Relaxed structures: Fe4GaGe3

In Fe4GaGe3, every Fe atom was replaced by Ni, Cu, Ru or Rh. Each began in the structure of Fe4GaGe3, and the atoms and the lattice relaxed within its symmetry.

Fe4GaGe3 (R3), spin-polarized, relaxed in PBEsol (VASP):
{"group": "R3", "cell": {"a": 6.487, "c": 8.068}, "sites": [["Fe", "3a", 0, 0, 0.0013], ["Fe", "9b", 0.0129, 0.2546, 0.4765], ["Ga", "3a", 0, 0, 0.7042], ["Ge", "9b", 0.1003, 0.7102, 0.9091]]}

Ni4GaGe3 (R3), relaxed in PBEsol (VASP):
{"group": "R3", "cell": {"a": 6.508, "c": 8.15}, "sites": [["Ga", "3a", 0, 0, 0.703], ["Ge", "9b", 0.1012, 0.7101, 0.9098], ["Ni", "3a", 0, 0, 0.0046], ["Ni", "9b", 0.02, 0.2573, 0.4751]]}

Rh4GaGe3 (R3), relaxed in PBEsol (VASP):
{"group": "R3", "cell": {"a": 6.802, "c": 8.427}, "sites": [["Ga", "3a", 0, 0, 0.6984], ["Ge", "9b", 0.1022, 0.7139, 0.9118], ["Rh", "3a", 0, 0, 0.9982], ["Rh", "9b", 0.0138, 0.2586, 0.4768]]}

Rh4GaGe3 (R3), held on the lattice of Fe4GaGe3, relaxed in PBEsol (VASP):
{"group": "R3", "cell": {"a": 6.487, "c": 8.068}, "sites": [["Ga", "3a", 0, 0, 0.701], ["Ge", "9b", 0.101, 0.7091, 0.911], ["Rh", "3a", 0, 0, 0.0078], ["Rh", "9b", 0.0281, 0.2651, 0.4735]]}
